Relaxed structures from a DFT study of Zn at the coincidence interface of Cu(111) with two sheets of graphene

They can include metastable forms and reference structures, such as a clean host or a free molecule. Learned potentials proposed many of the starting structures, and made any amorphous part.

A periodic cell (Cu107Zn), relaxed in r2SCAN+rVV10:
108
Lattice="10.6787 0 0 0 10.6787 0 0 0 10.6787" pbc="T T T"
Cu 0.003 0 0
Cu 3.556 0 0
Zn 7.119 0 0
Cu 1.779 1.781 0
Cu 5.329 1.79 0
Cu 8.909 1.79 0
Cu 0.003 3.563 0
Cu 3.556 3.563 0
Cu 7.119 3.563 0
Cu 1.779 5.339 0
Cu 5.338 5.339 0
Cu 8.899 5.339 0
Cu 0.003 7.115 0
Cu 3.556 7.115 0
Cu 7.118 7.115 0
Cu 1.78 8.898 0
Cu 5.328 8.888 0
Cu 8.909 8.888 0
Cu 1.779 0 1.781
Cu 5.329 0 1.791
Cu 8.909 0 1.791
Cu 0.003 1.782 1.783
Cu 3.556 1.782 1.782
Cu 7.119 1.79 1.791
Cu 1.779 3.561 1.781
Cu 5.337 3.562 1.782
Cu 8.901 3.563 1.782
Cu 0.001 5.339 1.781
Cu 3.558 5.339 1.781
Cu 7.118 5.339 1.781
Cu 1.78 7.118 1.781
Cu 5.337 7.116 1.782
Cu 8.901 7.116 1.782
Cu 0.003 8.896 1.782
Cu 3.556 8.896 1.782
Cu 7.119 8.888 1.79
Cu 0.003 0 3.563
Cu 3.556 0 3.563
Cu 7.119 0 3.563
Cu 1.779 1.781 3.561
Cu 5.336 1.782 3.562
Cu 8.901 1.782 3.563
Cu 0.001 3.561 3.561
Cu 3.558 3.561 3.561
Cu 7.119 3.563 3.563
Cu 1.779 5.339 3.561
Cu 5.338 5.339 3.561
Cu 8.9 5.339 3.561
Cu 0.001 7.117 3.561
Cu 3.558 7.117 3.561
Cu 7.118 7.115 3.563
Cu 1.78 8.897 3.561
Cu 5.336 8.896 3.562
Cu 8.901 8.896 3.562
Cu 1.779 0 5.339
Cu 5.338 0 5.339
Cu 8.9 0 5.34
Cu 0.001 1.781 5.34
Cu 3.558 1.781 5.339
Cu 7.119 1.781 5.339
Cu 1.779 3.561 5.34
Cu 5.338 3.561 5.34
Cu 8.9 3.561 5.34
Cu 0.001 5.339 5.339
Cu 3.558 5.339 5.34
Cu 7.119 5.339 5.339
Cu 1.779 7.118 5.339
Cu 5.337 7.118 5.339
Cu 8.9 7.118 5.339
Cu 0.001 8.897 5.34
Cu 3.558 8.898 5.339
Cu 7.118 8.898 5.34
Cu 0.003 0 7.115
Cu 3.555 0 7.115
Cu 7.119 0 7.116
Cu 1.779 1.781 7.118
Cu 5.337 1.782 7.116
Cu 8.901 1.782 7.116
Cu 0.001 3.561 7.118
Cu 3.557 3.561 7.118
Cu 7.119 3.563 7.116
Cu 1.779 5.339 7.118
Cu 5.338 5.339 7.118
Cu 8.9 5.339 7.118
Cu 0.001 7.117 7.118
Cu 3.557 7.117 7.118
Cu 7.118 7.115 7.116
Cu 1.779 8.898 7.118
Cu 5.336 8.896 7.116
Cu 8.901 8.896 7.116
Cu 1.779 0 8.898
Cu 5.328 0 8.888
Cu 8.909 0 8.888
Cu 0.002 1.782 8.896
Cu 3.556 1.782 8.897
Cu 7.118 1.79 8.889
Cu 1.779 3.561 8.898
Cu 5.337 3.562 8.897
Cu 8.901 3.562 8.897
Cu 0.001 5.339 8.898
Cu 3.558 5.339 8.898
Cu 7.119 5.339 8.898
Cu 1.779 7.118 8.898
Cu 5.336 7.116 8.897
Cu 8.901 7.116 8.897
Cu 0.002 8.896 8.896
Cu 3.556 8.896 8.896
Cu 7.118 8.888 8.888

A periodic cell (Cu108Zn), relaxed in r2SCAN+rVV10:
109
Lattice="10.6787 0 0 0 10.6787 0 0 0 10.6787" pbc="T T T"
Cu 0.068 0.014 0.069
Cu 3.488 0.014 0.069
Cu 5.371 0.013 1.778
Cu 8.864 0.014 1.778
Zn 1.782 1.078 1.777
Cu 7.116 1.81 1.779
Cu 3.836 1.947 1.78
Cu 10.404 1.944 1.778
Cu 1.779 3.565 1.778
Cu 5.418 3.658 1.779
Cu 8.819 3.656 1.779
Cu 3.56 5.357 1.778
Cu 7.118 5.361 1.778
Cu 10.675 5.355 1.779
Cu 5.411 7.062 1.778
Cu 8.823 7.06 1.778
Cu 1.778 7.154 1.778
Cu 3.814 8.768 1.778
Cu 10.416 8.767 1.777
Cu 7.119 8.9 1.778
Cu 1.774 9.643 1.78
Cu 0.069 0.013 3.488
Cu 3.489 0.013 3.487
Cu 7.118 0.015 3.567
Cu 5.374 1.797 3.6
Cu 8.863 1.796 3.599
Cu 3.589 3.61 3.589
Cu 7.119 3.582 3.589
Cu 10.647 3.608 3.59
Cu 1.778 5.356 3.559
Cu 5.357 5.358 3.586
Cu 8.88 5.358 3.586
Cu 3.586 7.103 3.587
Cu 7.118 7.133 3.587
Cu 10.649 7.106 3.587
Cu 5.37 8.915 3.594
Cu 8.865 8.915 3.595
Cu 1.778 1.944 3.834
Cu 1.78 8.768 3.817
Cu 5.328 0.014 5.328
Cu 8.907 0.015 5.329
Cu 1.778 0.013 5.37
Cu 3.599 1.797 5.374
Cu 7.118 1.784 5.357
Cu 10.637 1.796 5.375
Cu 5.356 3.577 5.356
Cu 8.879 3.577 5.356
Cu 1.778 3.657 5.417
Cu 3.585 5.358 5.357
Cu 7.118 5.359 5.357
Cu 10.65 5.358 5.356
Cu 1.778 7.061 5.412
Cu 5.355 7.138 5.354
Cu 8.881 7.138 5.355
Cu 3.596 8.915 5.37
Cu 7.117 8.926 5.355
Cu 10.64 8.915 5.37
Cu 3.566 0.015 7.117
Cu 7.118 0.015 7.118
Cu 10.669 0.015 7.118
Cu 1.778 1.81 7.117
Cu 5.357 1.784 7.118
Cu 8.878 1.785 7.117
Cu 3.588 3.582 7.118
Cu 7.117 3.571 7.117
Cu 10.647 3.582 7.118
Cu 1.778 5.36 7.118
Cu 5.356 5.359 7.117
Cu 8.879 5.357 7.118
Cu 3.587 7.133 7.117
Cu 7.118 7.144 7.118
Cu 10.649 7.133 7.118
Cu 1.778 8.901 7.118
Cu 5.355 8.926 7.118
Cu 8.88 8.927 7.118
Cu 1.779 3.657 8.818
Cu 1.778 7.061 8.824
Cu 1.778 0.014 8.864
Cu 5.328 0.015 8.906
Cu 8.907 0.015 8.907
Cu 3.599 1.796 8.861
Cu 7.118 1.785 8.878
Cu 10.636 1.796 8.86
Cu 5.355 3.576 8.879
Cu 8.879 3.576 8.879
Cu 3.585 5.357 8.879
Cu 7.118 5.357 8.879
Cu 10.65 5.357 8.879
Cu 5.355 7.138 8.88
Cu 8.88 7.138 8.88
Cu 3.595 8.915 8.864
Cu 7.117 8.926 8.88
Cu 10.64 8.914 8.866
Cu 1.776 1.945 10.401
Cu 1.779 8.768 10.419
Cu 5.374 1.797 10.636
Cu 8.862 1.797 10.637
Cu 3.588 3.607 10.646
Cu 7.117 3.581 10.647
Cu 10.647 3.609 10.646
Cu 5.356 5.357 10.649
Cu 8.879 5.357 10.65
Cu 3.586 7.104 10.647
Cu 7.117 7.133 10.648
Cu 10.649 7.103 10.648
Cu 5.369 8.915 10.64
Cu 8.865 8.914 10.639
Cu 7.117 0.015 10.669
Cu 1.779 5.355 10.676

A periodic cell (C52Cu83Zn), relaxed in r2SCAN+rVV10 with the first 38 atoms held:
136
Lattice="7.5521 4.3602 0 -7.5521 4.3602 0 0 0 22.0995" pbc="T T T"
C -0.976 0.972 15.995
C 1.734 1.643 15.992
C 3.09 1.979 15.993
C -0.589 2.314 15.988
C 0.766 2.649 15.987
C -2.912 2.985 15.992
C -1.557 3.321 15.987
C 3.477 3.32 15.992
C -5.236 3.655 15.992
C 4.833 3.656 15.995
C -3.881 3.991 15.993
C 1.154 3.991 15.98
C 2.509 4.326 15.987
C -6.204 4.662 15.993
C -1.17 4.662 15.98
C 0.186 4.997 15.978
C 5.22 4.997 15.995
C -3.493 5.333 15.992
C -2.138 5.668 15.987
C 2.897 5.668 15.988
C 4.252 6.003 15.995
C 0.573 6.339 15.98
C 1.929 6.674 15.987
C -1.75 7.01 15.988
C -0.395 7.345 15.987
C -0.008 8.686 15.992
Cu -1.072 1.363 19.25
Cu 5.219 3.543 19.25
Cu 3.962 5.725 19.25
Cu 1.446 1.365 19.251
Cu -4.851 3.544 19.251
Cu -2.331 3.541 19.253
Cu 0.188 3.544 19.256
Cu 2.705 3.545 19.253
Cu -3.59 5.722 19.251
Cu -1.074 5.722 19.256
Cu 1.443 5.726 19.256
Cu 0.183 7.905 19.253
Cu -2.327 2.092 1.229
Cu 0.19 2.093 1.23
Cu 2.708 2.092 1.229
Cu -6.103 4.273 1.229
Cu -3.586 4.272 1.229
Cu -1.069 4.272 1.23
Cu 1.45 4.273 1.23
Cu 3.967 4.272 1.229
Cu 6.484 4.273 1.229
Cu -2.327 6.453 1.23
Cu 0.19 6.453 1.23
Cu 2.707 6.453 1.23
Cu -1.068 1.366 3.282
Cu 1.449 1.366 3.281
Cu -4.845 3.546 3.283
Cu -2.327 3.545 3.282
Cu 0.192 3.546 3.28
Cu 2.709 3.546 3.282
Cu 5.225 3.545 3.282
Cu -3.585 5.724 3.28
Cu -1.068 5.726 3.282
Cu 1.449 5.726 3.283
Cu 3.966 5.726 3.281
Cu 0.189 7.907 3.28
Cu 0.188 0.638 5.333
Cu -3.589 2.817 5.333
Cu -1.067 2.819 5.331
Cu 1.448 2.817 5.334
Cu 3.964 2.813 5.331
Cu -4.848 4.997 5.334
Cu -2.329 4.996 5.334
Cu 0.188 4.998 5.335
Cu 2.705 4.997 5.333
Cu 5.223 4.997 5.332
Cu -1.071 7.176 5.334
Cu 1.443 7.179 5.332
Cu -2.322 2.095 7.372
Cu 0.195 2.095 7.381
Cu 2.712 2.092 7.382
Cu -6.101 4.274 7.382
Cu -3.583 4.273 7.379
Cu -1.064 4.274 7.383
Cu 1.452 4.273 7.379
Cu 3.97 4.271 7.373
Cu 6.488 4.273 7.376
Cu -2.324 6.451 7.382
Cu 0.193 6.454 7.383
Cu 2.709 6.455 7.375
Cu -1.055 1.368 9.411
Cu 1.453 1.368 9.418
Cu 0.194 3.548 9.416
Cu 2.708 3.537 9.415
Cu 5.236 3.538 9.413
Cu -4.847 3.555 9.418
Cu -2.321 3.555 9.414
Cu -3.581 5.726 9.417
Cu -1.064 5.727 9.419
Cu 1.443 5.726 9.416
Cu 0.195 7.909 9.415
Zn 3.97 5.725 9.51
C 0.328 1.322 12.7
C 1.683 1.657 12.692
C -1.996 1.993 12.724
C -0.64 2.328 12.707
C -4.32 2.664 12.718
C -2.964 3 12.718
C 2.07 2.999 12.698
C 3.425 3.335 12.71
C -5.288 3.67 12.701
C -0.253 3.67 12.695
C 1.102 4.006 12.697
C 6.136 4.005 12.714
C -2.577 4.341 12.7
C 7.492 4.34 12.703
C -1.222 4.676 12.694
C 3.813 4.676 12.728
C -4.901 5.012 12.694
C 5.169 5.012 12.73
C -3.545 5.347 12.695
C 1.489 5.347 12.703
C 2.845 5.683 12.723
C -0.835 6.018 12.691
C 0.521 6.353 12.696
C -3.159 6.689 12.701
C -1.803 7.024 12.702
C 0.908 7.695 12.697
Cu 0.186 0.637 21.283
Cu -3.592 2.816 21.283
Cu -1.073 2.816 21.284
Cu 1.445 2.817 21.285
Cu 3.962 2.816 21.283
Cu -4.849 4.997 21.283
Cu -2.333 4.996 21.285
Cu 0.185 4.997 21.287
Cu 2.704 4.997 21.284
Cu 5.22 4.997 21.282
Cu -1.074 7.177 21.284
Cu 1.444 7.178 21.285

A periodic cell (C52Cu83Zn), relaxed in r2SCAN+rVV10 with the first 38 atoms held:
136
Lattice="7.5521 4.3602 0 -7.5521 4.3602 0 0 0 22.0995" pbc="T T T"
C -0.976 0.972 15.995
C 1.734 1.643 15.992
C 3.09 1.979 15.993
C -0.589 2.314 15.988
C 0.766 2.649 15.987
C -2.912 2.985 15.992
C -1.557 3.321 15.987
C 3.477 3.32 15.992
C -5.236 3.655 15.992
C 4.833 3.656 15.995
C -3.881 3.991 15.993
C 1.154 3.991 15.98
C 2.509 4.326 15.987
C -6.204 4.662 15.993
C -1.17 4.662 15.98
C 0.186 4.997 15.978
C 5.22 4.997 15.995
C -3.493 5.333 15.992
C -2.138 5.668 15.987
C 2.897 5.668 15.988
C 4.252 6.003 15.995
C 0.573 6.339 15.98
C 1.929 6.674 15.987
C -1.75 7.01 15.988
C -0.395 7.345 15.987
C -0.008 8.686 15.992
Cu -1.072 1.363 19.25
Cu 5.219 3.543 19.25
Cu 3.962 5.725 19.25
Cu 1.446 1.365 19.251
Cu -4.851 3.544 19.251
Cu -2.331 3.541 19.253
Cu 0.188 3.544 19.256
Cu 2.705 3.545 19.253
Cu -3.59 5.722 19.251
Cu -1.074 5.722 19.256
Cu 1.443 5.726 19.256
Cu 0.183 7.905 19.253
Cu -2.324 2.094 1.229
Cu 0.194 2.095 1.23
Cu 2.711 2.095 1.23
Cu -6.1 4.276 1.23
Cu -3.583 4.274 1.23
Cu -1.066 4.275 1.231
Cu 1.452 4.275 1.231
Cu 3.97 4.275 1.229
Cu 6.487 4.275 1.23
Cu -2.324 6.455 1.23
Cu 0.193 6.455 1.231
Cu 2.71 6.455 1.23
Cu -1.064 1.369 3.283
Cu 1.454 1.369 3.283
Cu -4.84 3.549 3.283
Cu -2.323 3.549 3.282
Cu 0.195 3.548 3.281
Cu 2.713 3.549 3.282
Cu 5.23 3.549 3.282
Cu -3.58 5.729 3.28
Cu -1.064 5.729 3.283
Cu 1.453 5.729 3.284
Cu 3.97 5.73 3.28
Cu 0.195 7.91 3.282
Cu 0.194 0.642 5.334
Cu -3.583 2.822 5.334
Cu -1.066 2.822 5.335
Cu 1.454 2.822 5.335
Cu 3.97 2.822 5.334
Cu -4.837 5.004 5.333
Cu -2.323 5.001 5.335
Cu 0.194 4.998 5.333
Cu 2.71 5.001 5.335
Cu 5.225 5.004 5.331
Cu -1.065 7.182 5.334
Cu 1.452 7.182 5.335
Cu -2.318 2.099 7.381
Cu 0.201 2.1 7.379
Cu 2.72 2.099 7.383
Cu -6.091 4.281 7.376
Cu -3.575 4.28 7.383
Cu -1.058 4.278 7.384
Cu 1.459 4.278 7.384
Cu 3.976 4.279 7.38
Cu 6.493 4.28 7.374
Cu -2.317 6.458 7.379
Cu 0.201 6.457 7.378
Cu 2.717 6.459 7.379
Cu -1.062 1.384 9.413
Cu 1.467 1.384 9.417
Cu -4.824 3.553 9.417
Cu -2.317 3.553 9.417
Cu 0.202 3.554 9.418
Cu 2.722 3.552 9.418
Cu 5.23 3.553 9.413
Cu -3.572 5.732 9.417
Cu -1.06 5.726 9.419
Cu 1.466 5.724 9.419
Cu 3.977 5.732 9.413
Zn 0.204 7.916 9.518
C 0.394 1.33 12.716
C 1.749 1.666 12.703
C -1.929 2.001 12.713
C -0.574 2.337 12.709
C -4.253 2.673 12.707
C -2.897 3.008 12.704
C 2.137 3.008 12.698
C 3.492 3.344 12.705
C -5.221 3.678 12.711
C -0.187 3.678 12.699
C 1.168 4.014 12.699
C 6.203 4.014 12.729
C -2.511 4.349 12.699
C -1.155 4.685 12.7
C 3.879 4.685 12.711
C -4.834 5.02 12.703
C 5.235 5.02 12.721
C -3.479 5.356 12.698
C 1.556 5.356 12.704
C 2.911 5.691 12.708
C -0.768 6.026 12.71
C 0.587 6.361 12.716
C -3.092 6.697 12.706
C -1.737 7.033 12.718
C 0.975 7.703 12.723
C 0.006 8.709 12.729
Cu 0.187 0.638 21.284
Cu -3.59 2.817 21.284
Cu -1.072 2.817 21.285
Cu 1.447 2.818 21.285
Cu 3.964 2.817 21.284
Cu -4.848 4.998 21.284
Cu -2.331 4.997 21.285
Cu 0.187 4.998 21.287
Cu 2.705 4.998 21.285
Cu 5.222 4.998 21.282
Cu -1.072 7.178 21.285
Cu 1.445 7.179 21.285

A periodic cell (C52Cu83Zn), relaxed in r2SCAN+rVV10 with the first 38 atoms held:
136
Lattice="7.5521 4.3602 0 -7.5521 4.3602 0 0 0 22.0995" pbc="T T T"
C -0.976 0.972 15.995
C 1.734 1.643 15.992
C 3.09 1.979 15.993
C -0.589 2.314 15.988
C 0.766 2.649 15.987
C -2.912 2.985 15.992
C -1.557 3.321 15.987
C 3.477 3.32 15.992
C -5.236 3.655 15.992
C 4.833 3.656 15.995
C -3.881 3.991 15.993
C 1.154 3.991 15.98
C 2.509 4.326 15.987
C -6.204 4.662 15.993
C -1.17 4.662 15.98
C 0.186 4.997 15.978
C 5.22 4.997 15.995
C -3.493 5.333 15.992
C -2.138 5.668 15.987
C 2.897 5.668 15.988
C 4.252 6.003 15.995
C 0.573 6.339 15.98
C 1.929 6.674 15.987
C -1.75 7.01 15.988
C -0.395 7.345 15.987
C -0.008 8.686 15.992
Cu -1.072 1.363 19.25
Cu 5.219 3.543 19.25
Cu 3.962 5.725 19.25
Cu 1.446 1.365 19.251
Cu -4.851 3.544 19.251
Cu -2.331 3.541 19.253
Cu 0.188 3.544 19.256
Cu 2.705 3.545 19.253
Cu -3.59 5.722 19.251
Cu -1.074 5.722 19.256
Cu 1.443 5.726 19.256
Cu 0.183 7.905 19.253
Cu -2.328 2.093 1.229
Cu 0.191 2.093 1.23
Cu 2.708 2.093 1.23
Cu -6.103 4.274 1.23
Cu -3.586 4.273 1.23
Cu -1.069 4.273 1.231
Cu 1.449 4.273 1.231
Cu 3.967 4.273 1.229
Cu 6.484 4.274 1.229
Cu -2.327 6.453 1.23
Cu 0.19 6.454 1.231
Cu 2.707 6.453 1.231
Cu -1.069 1.367 3.28
Cu 1.449 1.367 3.283
Cu -4.845 3.547 3.283
Cu -2.327 3.547 3.283
Cu 0.191 3.547 3.283
Cu 2.708 3.545 3.281
Cu 5.226 3.547 3.281
Cu -3.585 5.726 3.283
Cu -1.067 5.727 3.281
Cu 1.449 5.727 3.283
Cu 3.966 5.726 3.283
Cu 0.19 7.907 3.283
Cu 0.185 0.641 5.332
Cu -3.588 2.818 5.334
Cu -1.07 2.819 5.335
Cu 1.447 2.819 5.335
Cu 3.965 2.818 5.335
Cu -4.847 4.999 5.335
Cu -2.326 5 5.333
Cu 0.189 4.998 5.336
Cu 2.705 4.995 5.333
Cu 5.222 4.998 5.334
Cu -1.071 7.179 5.335
Cu 1.446 7.179 5.335
Cu -2.324 2.095 7.377
Cu 0.194 2.096 7.383
Cu 2.712 2.095 7.38
Cu -6.101 4.277 7.377
Cu -3.581 4.276 7.376
Cu -1.064 4.276 7.384
Cu 1.453 4.274 7.384
Cu 3.97 4.274 7.381
Cu 6.487 4.276 7.38
Cu -2.322 6.454 7.383
Cu 0.194 6.455 7.38
Cu 2.71 6.454 7.377
Cu -1.065 1.371 9.412
Cu 1.449 1.379 9.419
Cu -2.316 3.548 9.416
Cu 0.194 3.55 9.419
Cu 2.714 3.547 9.417
Cu 5.232 3.548 9.414
Cu -3.576 5.736 9.418
Cu -1.063 5.729 9.418
Cu 1.448 5.72 9.419
Cu 3.974 5.719 9.414
Cu 0.186 7.911 9.416
Zn -4.841 3.549 9.521
C 0.383 1.343 12.706
C 1.738 1.679 12.704
C -1.94 2.014 12.713
C -0.585 2.349 12.703
C -4.264 2.685 12.723
C -2.908 3.021 12.717
C 2.126 3.021 12.698
C 3.481 3.356 12.703
C -5.233 3.691 12.721
C -0.198 3.691 12.694
C 1.158 4.027 12.695
C 6.192 4.026 12.708
C -2.521 4.362 12.706
C 7.548 4.362 12.71
C -1.166 4.698 12.696
C 3.869 4.698 12.71
C -4.845 5.033 12.714
C 5.224 5.033 12.714
C -3.49 5.369 12.706
C 1.545 5.369 12.701
C 2.901 5.704 12.714
C -0.779 6.039 12.697
C 0.576 6.374 12.703
C -3.103 6.71 12.702
C -1.748 7.045 12.702
C 0.964 7.716 12.714
Cu 0.186 0.638 21.283
Cu -3.592 2.817 21.284
Cu -1.073 2.816 21.285
Cu 1.445 2.817 21.285
Cu 3.962 2.816 21.284
Cu -4.849 4.997 21.284
Cu -2.332 4.996 21.285
Cu 0.185 4.997 21.287
Cu 2.703 4.997 21.284
Cu 5.22 4.997 21.282
Cu -1.074 7.177 21.285
Cu 1.444 7.178 21.286

A periodic cell (C52Cu83Zn), relaxed in r2SCAN+rVV10 with the first 38 atoms held:
136
Lattice="7.5521 4.3602 0 -7.5521 4.3602 0 0 0 22.0995" pbc="T T T"
C -0.976 0.972 15.995
C 1.734 1.643 15.992
C 3.09 1.979 15.993
C -0.589 2.314 15.988
C 0.766 2.649 15.987
C -2.912 2.985 15.992
C -1.557 3.321 15.987
C 3.477 3.32 15.992
C -5.236 3.655 15.992
C 4.833 3.656 15.995
C -3.881 3.991 15.993
C 1.154 3.991 15.98
C 2.509 4.326 15.987
C -6.204 4.662 15.993
C -1.17 4.662 15.98
C 0.186 4.997 15.978
C 5.22 4.997 15.995
C -3.493 5.333 15.992
C -2.138 5.668 15.987
C 2.897 5.668 15.988
C 4.252 6.003 15.995
C 0.573 6.339 15.98
C 1.929 6.674 15.987
C -1.75 7.01 15.988
C -0.395 7.345 15.987
C -0.008 8.686 15.992
Cu -1.072 1.363 19.25
Cu 5.219 3.543 19.25
Cu 3.962 5.725 19.25
Cu 1.446 1.365 19.251
Cu -4.851 3.544 19.251
Cu -2.331 3.541 19.253
Cu 0.188 3.544 19.256
Cu 2.705 3.545 19.253
Cu -3.59 5.722 19.251
Cu -1.074 5.722 19.256
Cu 1.443 5.726 19.256
Cu 0.183 7.905 19.253
Cu -2.327 2.094 1.229
Cu 0.19 2.094 1.23
Cu 2.708 2.094 1.23
Cu -6.103 4.275 1.23
Cu -3.586 4.274 1.23
Cu -1.069 4.274 1.231
Cu 1.449 4.274 1.231
Cu 3.966 4.274 1.229
Cu 6.484 4.275 1.229
Cu -2.327 6.454 1.23
Cu 0.19 6.454 1.23
Cu 2.707 6.454 1.23
Cu -1.068 1.368 3.282
Cu 1.449 1.368 3.283
Cu -4.845 3.548 3.282
Cu -2.327 3.548 3.282
Cu 0.19 3.548 3.283
Cu 2.708 3.548 3.283
Cu 5.225 3.548 3.281
Cu -3.587 5.728 3.281
Cu -1.069 5.728 3.283
Cu 1.449 5.728 3.283
Cu 3.967 5.728 3.28
Cu 0.19 7.907 3.281
Cu 0.188 0.636 5.332
Cu -3.589 2.821 5.334
Cu -1.071 2.82 5.334
Cu 1.447 2.82 5.334
Cu 3.964 2.82 5.334
Cu -4.848 4.999 5.335
Cu -2.333 5.001 5.333
Cu 0.188 5 5.335
Cu 2.708 5.002 5.332
Cu 5.223 5 5.333
Cu -1.072 7.18 5.334
Cu 1.447 7.18 5.335
Cu -2.325 2.097 7.376
Cu 0.194 2.096 7.376
Cu 2.712 2.096 7.379
Cu -6.1 4.277 7.383
Cu -3.584 4.278 7.383
Cu -1.067 4.278 7.378
Cu 1.454 4.278 7.377
Cu 3.97 4.278 7.38
Cu 6.487 4.277 7.38
Cu -2.325 6.456 7.382
Cu 0.193 6.458 7.38
Cu 2.711 6.458 7.382
Cu -1.07 1.365 9.412
Cu 1.458 1.365 9.419
Cu 2.722 3.549 9.415
Cu -4.843 3.552 9.419
Cu -2.336 3.551 9.416
Cu 5.231 3.551 9.413
Cu -3.581 5.73 9.418
Cu -1.068 5.74 9.419
Cu 1.457 5.739 9.417
Cu 3.969 5.73 9.412
Cu 0.195 7.914 9.415
Zn 0.193 3.552 9.52
C 0.407 1.334 12.712
C 1.762 1.67 12.704
C -1.916 2.005 12.715
C -0.561 2.341 12.721
C -4.24 2.677 12.698
C -2.884 3.012 12.705
C 2.15 3.012 12.709
C 3.505 3.348 12.705
C -5.208 3.683 12.693
C -0.174 3.683 12.719
C 1.182 4.018 12.716
C 6.216 4.018 12.708
C -7.532 4.353 12.705
C -2.497 4.354 12.702
C -1.142 4.689 12.711
C 3.893 4.689 12.708
C -4.821 5.024 12.695
C 5.248 5.024 12.712
C -3.466 5.36 12.695
C 1.569 5.36 12.705
C 2.925 5.696 12.704
C -0.755 6.03 12.703
C 0.601 6.366 12.701
C -3.079 6.701 12.7
C -1.723 7.037 12.702
C 0.988 7.707 12.697
Cu 0.186 0.638 21.283
Cu -3.592 2.817 21.283
Cu -1.073 2.817 21.285
Cu 1.445 2.817 21.285
Cu 3.962 2.817 21.284
Cu -4.849 4.997 21.284
Cu -2.333 4.996 21.285
Cu 0.185 4.997 21.287
Cu 2.703 4.998 21.284
Cu 5.22 4.998 21.282
Cu -1.074 7.178 21.285
Cu 1.443 7.179 21.285

A periodic cell (C52Cu83Zn), relaxed in r2SCAN+rVV10 with the first 38 atoms held:
136
Lattice="7.5521 4.3602 0 -7.5521 4.3602 0 0 0 22.0995" pbc="T T T"
C -0.976 0.972 15.995
C 1.734 1.643 15.992
C 3.09 1.979 15.993
C -0.589 2.314 15.988
C 0.766 2.649 15.987
C -2.912 2.985 15.992
C -1.557 3.321 15.987
C 3.477 3.32 15.992
C -5.236 3.655 15.992
C 4.833 3.656 15.995
C -3.881 3.991 15.993
C 1.154 3.991 15.98
C 2.509 4.326 15.987
C -6.204 4.662 15.993
C -1.17 4.662 15.98
C 0.186 4.997 15.978
C 5.22 4.997 15.995
C -3.493 5.333 15.992
C -2.138 5.668 15.987
C 2.897 5.668 15.988
C 4.252 6.003 15.995
C 0.573 6.339 15.98
C 1.929 6.674 15.987
C -1.75 7.01 15.988
C -0.395 7.345 15.987
C -0.008 8.686 15.992
Cu -1.072 1.363 19.25
Cu 5.219 3.543 19.25
Cu 3.962 5.725 19.25
Cu 1.446 1.365 19.251
Cu -4.851 3.544 19.251
Cu -2.331 3.541 19.253
Cu 0.188 3.544 19.256
Cu 2.705 3.545 19.253
Cu -3.59 5.722 19.251
Cu -1.074 5.722 19.256
Cu 1.443 5.726 19.256
Cu 0.183 7.905 19.253
Cu -2.327 2.094 1.231
Cu 0.191 2.094 1.233
Cu 2.709 2.092 1.232
Cu -6.103 4.274 1.232
Cu -3.585 4.273 1.232
Cu -1.067 4.274 1.233
Cu 1.45 4.274 1.233
Cu 3.967 4.273 1.231
Cu 6.483 4.275 1.231
Cu -2.326 6.453 1.233
Cu 0.191 6.454 1.233
Cu 2.708 6.454 1.23
Cu -1.069 1.368 3.286
Cu 1.449 1.366 3.286
Cu -4.844 3.547 3.284
Cu -2.324 3.548 3.284
Cu 0.193 3.547 3.287
Cu 2.709 3.543 3.284
Cu 5.224 3.547 3.285
Cu -3.584 5.725 3.286
Cu -1.067 5.728 3.287
Cu 1.45 5.727 3.285
Cu 3.966 5.727 3.284
Cu 0.188 7.909 3.284
Cu 0.185 0.641 5.34
Cu -3.581 2.823 5.331
Cu -1.067 2.821 5.34
Cu 1.448 2.815 5.341
Cu 3.965 2.815 5.34
Cu -4.847 4.999 5.341
Cu -2.326 5 5.341
Cu 0.188 4.999 5.342
Cu 2.705 4.99 5.332
Cu 5.223 4.998 5.339
Cu -1.073 7.18 5.341
Cu 1.439 7.184 5.333
Cu -2.312 2.095 7.39
Cu 0.195 2.096 7.392
Cu 2.712 2.096 7.393
Cu -6.105 4.287 7.393
Cu -3.577 4.285 7.393
Cu -1.066 4.275 7.394
Cu 1.446 4.265 7.395
Cu 3.976 4.265 7.39
Cu 6.489 4.275 7.39
Cu -2.323 6.454 7.391
Cu 0.181 6.455 7.395
Zn 2.71 6.456 7.394
Cu -1.062 1.369 9.425
Cu 1.454 1.374 9.43
Cu -2.327 3.547 9.431
Cu 0.19 3.548 9.431
Cu 2.714 3.549 9.43
Cu 5.235 3.546 9.425
Cu -3.58 5.731 9.43
Cu -1.066 5.727 9.431
Cu 3.975 5.724 9.444
Cu 0.197 7.91 9.43
Cu -4.842 3.555 9.451
Cu 1.447 5.725 9.452
C 0.357 1.282 12.694
C 1.713 1.618 12.689
C -1.966 1.953 12.704
C -0.611 2.289 12.697
C -4.29 2.625 12.699
C -2.934 2.96 12.7
C 2.1 2.96 12.691
C 3.455 3.296 12.697
C -5.258 3.631 12.692
C -0.223 3.63 12.69
C 1.132 3.966 12.69
C 6.166 3.966 12.702
C -2.547 4.301 12.692
C -1.192 4.637 12.69
C 3.843 4.637 12.705
C -4.871 4.972 12.689
C 5.198 4.972 12.708
C -3.516 5.308 12.69
C 1.519 5.308 12.692
C 2.875 5.644 12.701
C -0.805 5.978 12.689
C 0.551 6.314 12.691
C -3.129 6.649 12.694
C -1.773 6.985 12.696
C 0.938 7.655 12.692
C -0.03 8.661 12.696
Cu 0.185 0.638 21.285
Cu -3.591 2.817 21.284
Cu -1.073 2.816 21.286
Cu 1.445 2.817 21.287
Cu 3.962 2.816 21.285
Cu -4.849 4.997 21.285
Cu -2.332 4.996 21.286
Cu 0.186 4.997 21.288
Cu 2.703 4.997 21.285
Cu 5.22 4.997 21.283
Cu -1.074 7.178 21.286
Cu 1.443 7.178 21.286
